Relaxed surfaces of BaSiN2 (Cmce)

Miller indices refer to the conventional cell with roughly a = 5.6 Å, b = 11.4 Å, c = 7.6 Å. A slab's termination, or an adsorbate's site, needn't be the most stable one. Unless it was free, the lattice is the bulk crystal's, which may come from another functional.

A (010) slab (8 Ba, 16 N and 8 Si atoms), relaxed in r2SCAN:
32
Lattice="5.612 0 0 0 7.5949 0 0 0 25.272" pbc="T T F"
Ba 2.806 4.167 7.984
Ba 0 7.225 7.984
N 0 4.446 8.62
N 2.806 6.946 8.62
N 1.403 1.899 8.721
N 4.209 1.899 8.721
Si 2.806 1.032 9.192
Si 0 2.766 9.192
Si 0 4.873 10.346
Si 2.806 6.519 10.346
N 2.806 0.593 10.925
N 0 3.204 10.925
N 1.403 5.696 10.896
N 4.209 5.696 10.896
Ba 0 0.522 11.667
Ba 2.806 3.276 11.667
Ba 0 4.319 13.605
Ba 2.806 7.073 13.605
N 2.806 4.391 14.347
N 0 7.001 14.347
N 1.403 1.899 14.376
N 4.209 1.899 14.376
Si 0 1.076 14.926
Si 2.806 2.722 14.926
Si 2.806 4.829 16.08
Si 0 6.563 16.08
N 1.403 5.696 16.551
N 4.209 5.696 16.551
N 0 0.649 16.652
N 2.806 3.149 16.652
Ba 2.806 0.369 17.288
Ba 0 3.428 17.288

A (101) slab (20 Ba, 40 N and 20 Si atoms), relaxed in r2SCAN:
80
Lattice="9.4434 0 0 0 11.4442 0 0 0 26.0924" pbc="T T F"
Ba 6.09 3.827 8.233
Ba 1.368 7.617 8.233
Si 5.02 0.407 8.304
N 0.707 1.218 8.349
N 5.429 10.227 8.349
Si 0.298 11.038 8.304
N 8.425 4.833 8.425
N 3.703 6.612 8.425
N 3.62 1.243 8.469
N 8.342 10.201 8.469
Ba 1.61 3.87 8.674
Ba 6.331 7.574 8.674
N 6.46 1.115 8.899
N 1.738 10.33 8.899
Si 2.176 0.62 9.157
Si 6.897 10.825 9.157
Si 8.317 5.241 10.066
Si 3.595 6.203 10.066
N 3.951 4.499 10.455
N 8.673 6.946 10.455
Ba 8.688 1.982 10.562
Ba 3.966 9.462 10.562
N 2.11 1.097 10.796
N 6.832 4.617 10.782
N 2.11 6.827 10.782
N 6.832 10.347 10.796
Ba 4.77 1.955 11.14
N 0.237 4.588 11.062
N 4.959 6.857 11.062
Ba 0.049 9.49 11.14
Si 5.306 5.151 11.392
Si 0.584 6.293 11.392
Si 1.912 0.558 12.415
Si 6.634 10.886 12.415
N 7 1.156 12.69
Ba 2.357 3.917 12.725
Ba 7.079 7.527 12.725
N 2.278 10.288 12.69
N 0.412 1.116 13.046
N 5.134 4.685 13.046
N 0.412 6.759 13.046
N 5.134 10.328 13.046
N 3.268 1.156 13.402
Ba 7.911 3.917 13.367
Ba 3.189 7.527 13.367
N 7.99 10.288 13.402
Si 8.355 0.558 13.678
Si 3.634 10.886 13.678
Si 4.962 5.151 14.7
Si 0.24 6.293 14.7
Ba 5.498 1.955 14.952
N 0.588 4.588 15.03
N 5.309 6.857 15.03
Ba 0.776 9.49 14.952
N 8.158 1.097 15.297
N 3.436 4.617 15.311
N 8.158 6.827 15.311
N 3.436 10.347 15.297
Ba 1.58 1.982 15.53
Ba 6.302 9.462 15.53
N 6.317 4.499 15.637
N 1.595 6.946 15.637
Si 1.951 5.241 16.027
Si 6.672 6.203 16.027
Si 8.092 0.62 16.935
Si 3.371 10.825 16.935
N 3.808 1.115 17.193
N 8.53 10.33 17.193
Ba 8.658 3.87 17.419
Ba 3.937 7.574 17.419
N 6.648 1.243 17.623
N 1.926 10.201 17.623
N 0.118 1.218 17.744
N 1.843 4.833 17.667
N 6.565 6.612 17.667
N 4.839 10.227 17.744
Si 5.248 0.407 17.788
Si 0.526 11.038 17.788
Ba 4.178 3.827 17.859
Ba 8.9 7.617 17.859

A (011) slab (16 Ba, 32 N and 16 Si atoms), relaxed in r2SCAN:
64
Lattice="5.612 0 0 0 13.7351 0 0 0 28.1863" pbc="T T F"
N 0 11.179 8.252
Ba 2.806 11.305 8.297
Si 0 2.055 8.628
N 0 3.711 8.695
N 1.386 1.17 8.894
N 4.226 1.17 8.894
Ba 2.806 3.866 9.059
Si 0 9.817 9.156
Ba 0 6.226 9.518
N 2.806 6.651 9.745
Si 2.806 0.936 9.799
N 1.406 9.211 9.805
N 4.206 9.211 9.805
Si 2.806 8.327 10.218
Ba 0 12.889 10.231
N 2.806 13.165 10.738
N 2.806 2.004 11.223
Si 2.806 6.309 11.474
Ba 0 2.483 11.68
N 1.396 5.441 11.917
N 4.216 5.441 11.917
N 2.806 8.026 11.976
Si 2.806 0.516 12.17
Ba 0 8.708 12.357
Ba 2.806 10.944 12.598
Si 0 5.451 12.899
N 0 11.593 12.927
N 1.407 0.44 13.167
N 4.205 0.44 13.167
Ba 2.806 3.534 13.527
Si 0 13.259 13.536
N 0 4.033 13.983
N 0 6.638 14.204
Ba 2.806 7.138 14.659
Si 0 11.148 14.651
N 1.407 10.232 15.02
N 4.205 10.232 15.02
Si 0 5.22 15.287
N 0 12.814 15.259
Ba 2.806 13.462 15.588
Ba 0 1.964 15.829
Si 2.806 10.156 16.016
N 2.806 2.646 16.21
N 1.396 5.231 16.269
N 4.216 5.231 16.269
Ba 0 8.188 16.506
Si 2.806 4.362 16.713
N 2.806 8.668 16.964
N 2.806 11.241 17.448
Si 2.806 2.344 17.968
Ba 0 11.517 17.955
N 1.406 1.46 18.382
N 4.206 1.46 18.382
N 2.806 4.021 18.441
Si 2.806 9.736 18.387
Ba 0 4.445 18.668
Si 0 0.855 19.03
Ba 2.806 6.806 19.128
N 1.386 9.501 19.292
N 4.226 9.501 19.292
N 0 6.96 19.491
Si 0 8.617 19.559
Ba 2.806 13.101 19.89
N 0 13.227 19.934

A (111) slab (12 Ba, 24 N and 12 Si atoms), relaxed in r2SCAN:
48
Lattice="6.3731 0 0 2.4709 9.1144 0 0 0 27.5938" pbc="T T F"
Ba 2.999 7.386 7.89
N 0.391 0.652 7.962
Ba 1.652 2.811 8.211
N 3.97 1.521 8.93
Si 5.557 0.8 9.147
N 4.582 4.338 9.16
Si 5.708 5.511 9.2
N 5.244 7.105 9.548
N 7.35 5.546 9.605
Si 4.53 2.781 9.968
N 7.966 8.371 10.004
N 6.106 2.074 10.336
Si 6.86 7.155 10.362
Ba 2.157 0.475 10.682
N 3.474 3.009 11.309
Ba 3.294 5.815 11.336
Ba 6.794 3.993 12.116
N 6.716 6.922 12.058
Ba 5.575 0.329 12.615
Si 3.384 2.803 13.006
N 4.082 7.871 13.066
N 2.286 1.54 13.399
Si 5.632 7.069 13.403
N 2.86 4.335 13.745
N 4.944 2.751 13.849
Si 2.172 0.017 14.191
N 5.518 5.546 14.194
N 6.193 8.329 14.528
Si 4.421 4.283 14.588
Ba 2.229 6.757 14.979
N 1.088 0.164 15.536
Ba 1.011 3.093 15.478
Ba 4.51 1.271 16.258
N 4.33 4.077 16.285
Ba 5.647 6.611 16.912
Si 3.415 9.046 17.232
N 1.698 5.012 17.258
Si 3.275 4.305 17.626
N 2.309 7.829 17.59
N 0.454 1.541 17.989
N 5.031 9.096 18.046
Si 2.096 1.575 18.393
N 3.222 2.749 18.433
Si 2.247 6.286 18.447
N 3.834 5.566 18.664
Ba 6.152 4.275 19.383
N 7.413 6.434 19.632
Ba 7.276 8.814 19.704

A (110) slab (12 Ba, 24 N and 12 Si atoms), relaxed in r2SCAN:
48
Lattice="6.3731 0 0 0 7.5949 0 0 0 30.0481" pbc="T T F"
Ba 2.907 0.9 7.734
N 0.557 1.626 8.182
N 4.143 3.048 8.341
Si 4.573 4.585 8.852
Si 5.779 2.549 8.982
N 6.172 4.349 9.302
N 3.574 5.795 9.381
Ba 0.333 7.049 9.658
Ba 2.084 3.293 10.336
N 5.563 1.944 10.61
N 2.878 0.64 10.682
Si 3.404 6.579 10.95
Si 4.389 1.097 11.509
N 4.914 7 11.759
N 2.313 5.686 11.933
Ba 5.564 4.261 12.157
Ba 0.998 0.547 12.915
N 4.192 1.868 13.037
N 1.604 3.23 13.27
Si 2.172 4.899 13.468
Si 3.133 2.768 14.044
N 3.698 4.438 14.256
N 1.098 5.786 14.477
Ba 4.345 7.139 14.575
Ba 6.126 3.342 15.473
N 3 1.988 15.571
N 0.4 0.641 15.792
Si 0.965 6.565 16.004
Si 1.926 1.102 16.58
N 2.494 7.028 16.778
N 6.279 5.665 17.011
Ba 3.1 4.344 17.133
Ba 4.907 0.463 17.891
N 1.785 1.888 18.115
N 5.557 3.202 18.289
Si 6.082 4.895 18.539
Si 0.694 2.782 19.098
N 1.22 4.438 19.366
N 4.908 5.741 19.438
Ba 2.014 7.09 19.712
Ba 3.764 3.251 20.39
N 4.299 0.552 20.746
N 0.524 1.997 20.667
Si 4.692 6.346 21.066
Si 5.898 0.788 21.197
N 6.328 6.845 21.707
N 3.54 5.423 21.866
Ba 1.191 4.697 22.314

A (021) slab (12 Ba, 24 N and 12 Si atoms), relaxed in r2SCAN:
48
Lattice="5.612 0 0 2.806 9.5092 0 0 0 29.1194" pbc="T T F"
N 1.44 1.919 8.23
N 4.172 1.919 8.23
Si 2.806 2.87 8.293
Ba 5.612 9.094 8.647
N 2.806 4.405 8.919
Si 5.612 1.42 8.989
Ba 5.612 4.411 9.431
N 2.806 9.237 9.444
Ba 2.806 6.565 10.49
N 5.612 2.039 10.686
N 5.612 7.08 10.927
Si 5.612 0.325 11.114
Ba 2.806 2.311 11.338
N 4.213 9.457 12.024
N 7.011 9.457 12.024
Si 5.612 8.461 12.05
Si 5.612 6.092 12.421
N 4.208 5.104 12.526
N 7.016 5.104 12.526
Ba 5.612 2.766 13.402
Si 2.806 4.779 13.464
N 5.612 7.48 13.524
N 2.806 3.082 14.016
Ba 2.806 8.05 14.06
Ba 2.806 0.477 15.059
N 2.806 5.445 15.104
N 5.612 1.048 15.595
Si 2.806 3.749 15.656
Ba 5.612 5.762 15.718
N 1.404 3.423 16.594
N 4.208 3.423 16.594
Si 5.612 2.436 16.698
Si 5.612 0.067 17.069
N 4.205 8.579 17.096
N 7.019 8.579 17.096
Ba 2.806 6.217 17.781
Si 5.612 8.203 18.005
N 5.612 1.448 18.193
N 5.612 6.488 18.433
Ba 2.806 1.962 18.629
Ba 5.612 4.116 19.688
N 5.612 8.8 19.675
Si 5.612 7.108 20.13
N 2.806 4.123 20.2
Ba 2.806 8.943 20.472
Si 2.806 5.658 20.827
N 4.172 6.608 20.889
N 7.052 6.608 20.889

A (131) slab (16 Ba, 32 N and 16 Si atoms), relaxed in r2SCAN:
64
Lattice="9.4434 0 0 4.4407 8.8645 0 0 0 26.7747" pbc="T T F"
N 5.264 5.327 8.067
N 8.204 5.596 8.181
Si 9.698 5.128 8.562
N 11.073 6.091 8.612
Ba 3.992 7.419 8.605
Ba 2.589 1.973 8.844
N 5.089 2.289 8.768
Si 6.673 5.727 8.972
Si 4.991 3.979 9.123
Ba 7.72 2.365 9.163
Ba 9.329 8.303 9.158
N 6.618 7.329 9.624
N 10.133 3.885 9.655
N 3.51 4.189 10.041
Si 11.509 5.058 10.008
N 6.415 4.412 10.185
N 11.453 8.797 10.749
N 0.413 0.19 10.983
Si 6.375 8.256 11.044
N 3.247 0.566 11.263
N 11.217 5.862 11.48
Si 8.366 0.328 11.831
Ba 5.411 2.204 11.806
Ba 8.448 5.259 11.761
Si 11.077 7.526 11.94
Ba 1.499 2.644 12.187
Ba 4.595 5.681 12.165
N 8.217 1.904 12.536
N 6.724 7.389 12.568
N 9.564 7.712 12.74
Si 8.055 8.537 12.765
N 12.44 7.909 13.001
N 3.655 3.417 13.774
Si 8.041 2.789 14.009
N 6.532 3.614 14.035
N 3.437 0.558 14.238
N 9.372 3.937 14.206
Ba 11.5 5.645 14.61
Ba 5.153 8.681 14.587
Si 5.019 3.8 14.835
Si 3.289 2.133 14.944
Ba 6.244 0.258 14.968
Ba 7.647 6.066 15.013
N 4.878 5.464 15.295
N 8.408 1.896 15.512
Si 9.72 3.07 15.73
N 1.798 2.272 15.792
N 4.642 2.529 16.026
N 9.68 6.914 16.59
N 12.585 7.137 16.734
Si 4.586 6.267 16.766
N 5.962 7.441 17.12
N 9.477 3.997 17.151
Ba 3.935 0.097 17.612
Ba 6.766 3.023 17.617
Si 11.104 7.347 17.652
Si 9.422 5.599 17.803
Ba 9.065 0.488 17.93
N 6.566 0.172 18.006
Ba 2.66 3.906 18.17
N 5.022 5.234 18.163
Si 6.397 6.198 18.213
N 7.891 5.73 18.593
N 10.831 5.999 18.708

A (221) slab (20 Ba, 40 N and 20 Si atoms), relaxed in r2SCAN with the first 29 atoms held:
80
Lattice="6.3731 0 0 2.4709 16.0038 0 0 0 27.8664" pbc="T T F"
Si 5.638 8.932 12.015
Si 4.637 11.107 12.22
Si 3.402 4.689 12.745
Ba 3.454 14.344 12.683
N 6.177 10.435 12.793
N 2.862 6.358 13.02
Ba 5.586 2.218 13.054
N 5.502 7.669 13.173
N 6.737 15.671 13.173
N 2.302 3.575 13.454
N 3.538 11.577 13.454
N 4.942 4.886 13.606
Ba 2.219 9.026 13.573
N 1.627 0.81 13.834
Si 4.402 6.555 13.881
Ba 6.821 12.904 13.944
Si 3.167 0.137 14.407
Si 2.166 2.312 14.611
Ba 0.983 5.549 15.074
Si 3.402 11.898 15.137
N 3.706 1.64 15.184
Ba 5.586 9.427 15.445
N 2.862 13.567 15.412
N 4.266 6.876 15.564
N 5.502 14.878 15.564
N 1.067 2.782 15.845
N 2.302 10.784 15.845
Ba 6.121 0.231 15.964
N 4.942 12.095 15.998
Ba 3.067 0.065 8.084
Ba 1.69 3.838 8.301
Si 5.674 6.382 8.403
Ba 5.12 10.855 8.404
N 0.618 1.08 8.528
N 5.19 7.989 8.451
N 7.563 9.692 8.622
N 6.069 13.374 8.626
N 4.67 5.111 8.651
N 7.314 6.51 8.824
N 4.136 2.301 9.072
Si 6.801 8.29 9.147
Ba 2.54 14.471 9.118
Si 5.749 1.653 9.572
Si 4.648 3.811 9.806
Ba 3.245 7.29 10.165
N 6.232 3.229 10.332
Si 5.819 13.528 10.299
Ba 1.723 11.049 10.701
N 5.283 15.187 10.708
N 5.503 0.448 10.814
N 6.807 8.368 10.887
N 4.754 12.363 11.032
N 3.574 4.318 11.067
Ba 2.202 1.797 11.184
N 7.38 13.696 11.236
N 4.102 9.599 11.463
Si 6.85 15.355 11.501
Ba 6.794 5.68 11.599
Si 4.429 13.741 16.247
N 1.593 7.97 16.317
Ba 4.51 4.058 16.361
Si 3.189 7.416 16.816
Si 2.029 9.56 17.058
Ba 7.459 12.731 17.426
Si 0.983 3.12 17.519
N 3.661 8.93 17.57
N 6.933 4.857 17.77
Ba 3.359 0.658 18.037
N 3.253 6.135 18.01
N 4.382 13.959 17.984
N 7.11 10.078 18.085
N 6.186 2.047 18.211
N 2.573 3.283 18.256
Si 2.19 4.926 18.273
Ba 6.103 7.42 18.367
Ba 4.676 11.031 18.598
N 8.182 15.288 18.679
Si 3.405 14.637 19.145
Si 0.124 0.751 19.166
N 1.506 0.116 19.877
